Relaxed crystal structures

Na3Fe2S4 (Cmmm), relaxed in PBEsol:
{"group": "Cmmm", "cell": {"a": 9.549, "b": 7.1, "c": 5.436}, "sites": [["Fe", "4k", 0, 0, 0.2602], ["S", "4i", 0, 0.2516, 0], ["S", "4h", 0.1825, 0, 0.5], ["Na", "4g", 0.2767, 0, 0], ["Na", "2c", 0.5, 0, 0.5]]}

Na3Fe2S4 (I222), relaxed in r2SCAN:
{"group": "I222", "cell": {"a": 5.563, "b": 6.505, "c": 12.111}, "sites": [["Na", "2a", 0, 0, 0], ["Na", "4j", 0, 0.5, 0.2772], ["Fe", "2c", 0, 0, 0.5], ["Fe", "2d", 0, 0.5, 0], ["S", "8k", 0.2494, 0.1966, 0.6077]]}

Na8Fe3S8 (C2), relaxed in PBEsol:
{"group": "C2", "cell": {"a": 8.403, "b": 11.284, "c": 11.497, "beta": 133.8}, "sites": [["Fe", "2a", 0, 0, 0], ["Fe", "4c", -0.0042, 0.0064, 0.2287], ["S", "4c", 0.775, 0.1044, -0.0017], ["S", "4c", 0.2119, 0.895, 0.2256], ["S", "4c", 0.1901, 0.1307, 0.441], ["S", "4c", 0.8, 0.8939, 0.2506], ["Na", "4c", 0.8562, 0.3467, 0.0539], ["Na", "4c", 0.2338, 0.6404, 0.2735], ["Na", "4c", 0.2279, 0.3818, 0.4589], ["Na", "4c", 0.8608, 0.6537, 0.305]]}
